Relaxed structures from a DFT study of C on O's site next to interstitial H in In2O3 (Ia-3)

They can include metastable forms, forms that only their symmetry keeps from distorting, and reference structures, such as a clean host or a free molecule. Many lattices were held, and may come from another functional. Learned potentials proposed many of the starting structures, and made any amorphous part.

A supercell with the defect (1 C, 1 H, 32 In and 47 O atoms, charge -1), relaxed in HSE06:
81
Lattice="0 10.157 0 0 0 -10.157 -10.157 0 0" pbc="T T T"
In -5.068 5.082 -10.155
In -0.005 5.094 -10.152
In -2.531 7.278 -10.156
O -3.653 3.738 -9.173
O -8.727 6.411 -9.17
O -1.414 8.825 -9.185
O -6.43 1.333 -9.125
O -1.017 1.439 -8.789
O -9.207 3.709 -8.786
O -4.094 6.499 -8.811
O -6.044 8.71 -8.822
O -3.728 0.957 -8.737
O -6.423 4.108 -8.739
O -1.342 6.067 -8.715
O -8.801 9.145 -8.693
In -5.064 2.529 -7.953
In -10.141 7.623 -7.953
In -2.191 0.007 -7.614
In -7.967 5.085 -7.612
In -2.873 5.074 -7.609
In -7.266 10.154 -7.62
In -0.001 2.541 -7.285
In -5.075 7.613 -7.276
O -8.818 0.975 -6.531
O -1.339 4.107 -6.481
O -6.413 6.047 -6.502
O -3.732 9.177 -6.504
O -6.043 1.43 -6.405
O -4.098 3.653 -6.413
O -9.186 6.506 -6.405
O -0.972 8.737 -6.415
O -6.491 8.811 -6.056
O -1.431 1.343 -6.041
O -8.729 3.743 -6.05
O -3.651 6.416 -6.047
In -5.069 0 -5.087
In 0 0.015 -5.076
In -7.623 2.195 -5.087
In -2.523 2.882 -5.054
In -10.147 5.061 -5.059
In -5.076 5.072 -5.075
In -7.617 7.286 -5.081
In -2.527 7.955 -5.076
O -3.654 1.341 -4.107
O -6.506 3.742 -4.11
O -1.421 6.408 -4.103
O -8.719 8.84 -4.105
O -9.225 1.484 -3.816
O -6.405 0.962 -3.698
O -0.966 3.65 -3.702
O -8.804 6.066 -3.68
O -6.042 6.507 -3.745
O -4.098 8.724 -3.744
O -1.335 9.174 -3.657
O -3.739 4.101 -3.65
In -5.103 2.53 -2.882
In -10.154 7.602 -2.879
In -7.951 0.012 -2.55
In -7.27 5.098 -2.542
In -2.188 5.054 -2.522
In -2.896 10.155 -2.55
In -5.067 7.609 -2.192
In -10.103 2.509 -2.145
O -1.408 0.986 -1.451
O -8.846 4.207 -1.454
O -6.023 3.703 -1.357
O -3.734 6.048 -1.424
O -6.384 9.14 -1.438
O -4.145 1.421 -1.34
O -1.004 6.487 -1.339
O -9.196 8.597 -1.317
O -6.49 6.411 -0.963
O -3.635 8.814 -0.971
C -8.614 1.256 -0.899
O -1.42 3.729 -0.949
H -7.982 0.679 -0.214
In -2.55 2.188 -0.005
In -7.612 2.937 -0.01
In -7.623 7.943 -0.007
In -5.08 10.145 -0.002
In -0.025 10.155 -0.017

A supercell with the defect (1 C, 1 H, 32 In and 47 O atoms, charge -1), relaxed in PBEsol:
81
Lattice="0 10.157 0 0 0 -10.157 -10.157 0 0" pbc="T T T"
In -5.067 5.082 -10.153
In -0.006 5.094 -10.153
In -2.531 7.276 -10.156
O -3.652 3.738 -9.177
O -8.729 6.412 -9.175
O -1.416 8.823 -9.186
O -6.44 1.339 -9.133
O -1.015 1.439 -8.79
O -9.209 3.704 -8.788
O -4.098 6.5 -8.809
O -6.043 8.714 -8.82
O -3.731 0.954 -8.738
O -6.422 4.113 -8.736
O -1.344 6.064 -8.718
O -8.802 9.15 -8.699
In -5.064 2.531 -7.955
In -10.143 7.623 -7.955
In -2.191 0.008 -7.614
In -7.969 5.085 -7.611
In -2.876 5.075 -7.609
In -7.264 10.153 -7.619
In -0.002 2.541 -7.282
In -5.075 7.614 -7.273
O -8.817 0.97 -6.53
O -1.34 4.111 -6.482
O -6.415 6.045 -6.501
O -3.73 9.18 -6.502
O -6.04 1.429 -6.408
O -4.1 3.654 -6.413
O -9.191 6.504 -6.406
O -0.97 8.738 -6.418
O -6.491 8.811 -6.052
O -1.429 1.345 -6.039
O -8.729 3.74 -6.048
O -3.652 6.418 -6.043
In -5.068 0.001 -5.087
In -0.001 0.014 -5.078
In -7.622 2.191 -5.088
In -2.523 2.886 -5.053
In -10.146 5.061 -5.059
In -5.076 5.074 -5.074
In -7.617 7.283 -5.081
In -2.527 7.959 -5.075
O -3.655 1.344 -4.11
O -6.506 3.741 -4.114
O -1.421 6.408 -4.107
O -8.724 8.836 -4.111
O -9.226 1.48 -3.811
O -6.408 0.957 -3.697
O -0.958 3.648 -3.701
O -8.801 6.062 -3.678
O -6.038 6.508 -3.743
O -4.102 8.726 -3.742
O -1.337 9.178 -3.657
O -3.737 4.105 -3.649
In -5.103 2.53 -2.885
In -10.154 7.603 -2.885
In -7.957 0.013 -2.553
In -2.899 -0.001 -2.55
In -7.266 5.098 -2.542
In -2.184 5.054 -2.522
In -5.067 7.61 -2.188
In -10.1 2.509 -2.143
O -1.399 0.982 -1.451
O -8.842 4.203 -1.451
O -6.022 3.698 -1.356
O -3.731 6.044 -1.422
O -6.39 9.144 -1.438
O -4.146 1.42 -1.342
O -0.997 6.489 -1.341
O -9.201 8.611 -1.322
O -6.49 6.411 -0.96
O -3.636 8.814 -0.968
C -8.612 1.254 -0.894
O -1.415 3.726 -0.947
H -7.967 0.665 -0.207
In -2.552 2.186 -0.007
In -7.613 2.941 -0.008
In -7.625 7.947 -0.008
In -5.083 10.145 -0.002
In -0.027 10.155 -0.014

A supercell with the defect (1 C, 1 H, 32 In and 47 O atoms, charge -1), relaxed in RPBE:
81
Lattice="0 10.157 0 0 0 -10.157 -10.157 0 0" pbc="T T T"
In -5.067 5.083 -10.151
In -0.005 5.095 -10.151
In -2.531 7.275 -10.155
O -3.639 3.744 -9.18
O -8.716 6.408 -9.179
O -1.426 8.828 -9.191
O -6.447 1.343 -9.135
O -1.01 1.449 -8.798
O -9.21 3.692 -8.794
O -4.101 6.512 -8.814
O -6.039 8.705 -8.827
O -3.737 0.949 -8.729
O -6.414 4.119 -8.723
O -1.337 6.06 -8.706
O -8.809 9.158 -8.69
In -5.061 2.535 -7.955
In -10.142 7.623 -7.957
In -2.189 0.007 -7.616
In -7.969 5.084 -7.61
In -2.875 5.075 -7.608
In -7.263 10.155 -7.621
In -0.002 2.54 -7.282
In -5.076 7.614 -7.272
O -8.823 0.965 -6.54
O -1.332 4.115 -6.491
O -6.408 6.04 -6.51
O -3.736 9.183 -6.515
O -6.035 1.44 -6.403
O -4.101 3.643 -6.405
O -9.196 6.512 -6.4
O -0.965 8.726 -6.412
O -1.441 1.339 -6.036
O -8.718 3.744 -6.044
O -3.642 6.412 -6.038
O -6.502 8.817 -6.049
In -5.068 -0.001 -5.089
In -0.001 0.013 -5.078
In -7.622 2.188 -5.088
In -2.52 2.888 -5.051
In -10.144 5.058 -5.056
In -5.074 5.073 -5.073
In -7.617 7.282 -5.081
In -2.527 7.958 -5.077
O -3.646 1.338 -4.116
O -6.517 3.746 -4.118
O -1.433 6.4 -4.111
O -8.715 8.841 -4.117
O -9.233 1.491 -3.816
O -4.107 8.713 -3.75
O -6.404 0.95 -3.686
O -0.952 3.636 -3.702
O -8.805 6.058 -3.666
O -6.032 6.518 -3.749
O -3.743 4.107 -3.636
O -1.332 9.182 -3.646
In -5.105 2.529 -2.888
In 0.001 7.602 -2.888
In -7.964 0.013 -2.552
In -2.901 10.155 -2.551
In -7.263 5.097 -2.541
In -2.182 5.051 -2.52
In -5.064 7.608 -2.187
In -10.095 2.506 -2.136
O -1.394 0.98 -1.464
O -8.849 4.207 -1.462
O -6.386 9.149 -1.453
O -3.736 6.039 -1.432
O -4.151 1.431 -1.337
O -6.016 3.688 -1.349
O -0.993 6.5 -1.337
O -9.209 8.602 -1.315
O -6.499 6.407 -0.954
O -3.627 8.821 -0.963
C -8.604 1.251 -0.892
O -1.425 3.732 -0.938
H -7.972 0.664 -0.21
In -0.027 0.001 -0.019
In -2.554 2.184 -0.009
In -7.614 2.939 -0.009
In -7.624 7.951 -0.009
In -5.086 10.147 -0.005

A supercell with the defect (1 C, 1 H, 32 In and 47 O atoms, charge -1), relaxed in r2SCAN:
81
Lattice="0 10.157 0 0 0 -10.157 -10.157 0 0" pbc="T T T"
In -5.068 5.082 -10.154
In -0.005 5.093 -10.154
O -3.65 3.739 -9.18
O -8.727 6.411 -9.176
O -1.416 8.823 -9.191
O -6.433 1.342 -9.125
O -1.01 1.437 -8.79
O -9.211 3.704 -8.786
O -4.101 6.503 -8.81
O -6.038 8.716 -8.82
O -3.728 0.954 -8.735
O -6.421 4.118 -8.734
O -1.344 6.062 -8.718
O -8.801 9.149 -8.697
In -5.063 2.533 -7.952
In -10.142 7.622 -7.957
In -2.19 0.007 -7.615
In -7.969 5.084 -7.611
In -2.875 5.076 -7.61
In -7.265 10.155 -7.619
In 0 2.539 -7.283
In -5.075 7.615 -7.273
O -8.817 0.967 -6.531
O -1.339 4.113 -6.486
O -6.415 6.044 -6.502
O -3.731 9.184 -6.505
O -6.038 1.432 -6.402
O -4.102 3.654 -6.412
O -9.194 6.506 -6.405
O -0.968 8.735 -6.418
O -1.431 1.344 -6.037
O -8.728 3.74 -6.044
O -3.652 6.419 -6.042
O -6.493 8.812 -6.049
In -5.07 0.001 -5.085
In -0.001 0.012 -5.079
In -7.622 2.191 -5.085
In -2.522 2.885 -5.055
In -10.147 5.061 -5.06
In -5.076 5.075 -5.074
In -7.617 7.282 -5.081
In -2.528 7.958 -5.076
O -3.653 1.344 -4.113
O -6.506 3.741 -4.115
O -1.423 6.407 -4.111
O -8.724 8.834 -4.115
O -9.227 1.477 -3.815
O -6.407 0.953 -3.69
O -0.957 3.647 -3.702
O -8.802 6.057 -3.676
O -6.037 6.509 -3.743
O -4.105 8.724 -3.744
O -1.337 9.18 -3.655
O -3.737 4.107 -3.649
In -5.102 2.53 -2.884
In 0.001 7.6 -2.884
In -7.959 0.005 -2.552
In -2.898 -0.001 -2.549
In -7.267 5.096 -2.541
In -2.187 5.055 -2.523
In -5.069 7.611 -2.189
In -10.1 2.508 -2.145
O -1.404 0.982 -1.45
O -8.842 4.206 -1.451
O -6.018 3.698 -1.355
O -3.734 6.044 -1.425
O -6.388 9.146 -1.437
O -4.146 1.424 -1.341
O -0.999 6.489 -1.341
O -9.198 8.593 -1.319
O -6.491 6.41 -0.957
O -3.637 8.817 -0.965
C -8.613 1.257 -0.899
O -1.418 3.728 -0.945
H -7.978 0.68 -0.218
In -2.549 2.188 -0.005
In -7.611 2.938 -0.006
In -2.533 7.277 0
In -7.621 7.944 -0.005
In -5.082 10.15 -0.001
In -0.024 10.151 -0.02
